Relaxed structures: Fm-3m Ni(100) on I4/mmm VNi3(001)

2 cells of Ni(100) on 1 of VNi3(001), with [010] along [100]; the film is strained by +0.4% and +0.4% in the plane and −0.5% along its normal. The learned potential PET-MAD placed the film on the substrate, for up to three pairs of terminations. DFT then relaxed up to 6 Å on each side of the interface, with the rest of the substrate held and the rest of the film rigid, and the same atoms of each slab alone.

The strained slab of Fm-3m Ni(100) alone (Ni14), relaxed in r2SCAN+rVV10:
14
Lattice="3.484 0 0 0 3.484 0 0 0 24" pbc="T T F"
Ni 1.744 0 6.865
Ni 0.002 1.742 6.865
Ni 0.002 0 8.526
Ni 1.744 1.742 8.526
Ni 1.744 0.001 10.27
Ni 0.002 1.742 10.27
Ni 0.002 0 12
Ni 1.744 1.742 12
Ni 1.744 0 13.726
Ni 0.002 1.742 13.726
Ni 0.002 0 15.452
Ni 1.744 1.742 15.452
Ni 1.744 0 17.179
Ni 0.002 1.742 17.179

The interface (Ni26V4), relaxed in r2SCAN+rVV10:
30
Lattice="3.484 0 0 0 3.484 0 0 0 38.4" pbc="T T F"
V 0.002 0.002 6.986
Ni 1.742 1.743 7.035
Ni 1.742 0 8.746
Ni 0.001 1.742 8.746
Ni 0.001 0.002 10.529
V 1.74 1.743 10.544
Ni 1.742 0 12.298
Ni 0 1.742 12.298
V 0 0 14.076
Ni 1.742 1.742 14.076
Ni 0 1.741 15.839
Ni 1.742 3.483 15.839
V 1.742 1.741 17.592
Ni 0 3.483 17.633
Ni 0 1.741 19.34
Ni 1.742 3.483 19.34
Ni 1.742 1.741 21.108
Ni 0 3.483 21.071
Ni 0 1.742 22.798
Ni 1.742 3.483 22.798
Ni 0 0 24.521
Ni 1.742 1.742 24.514
Ni 0 1.742 26.241
Ni 1.742 3.484 26.241
Ni 1.742 1.742 27.967
Ni 0 3.484 27.967
Ni 0 1.742 29.694
Ni 1.742 3.484 29.694
Ni 1.742 1.742 31.42
Ni 0 3.484 31.42
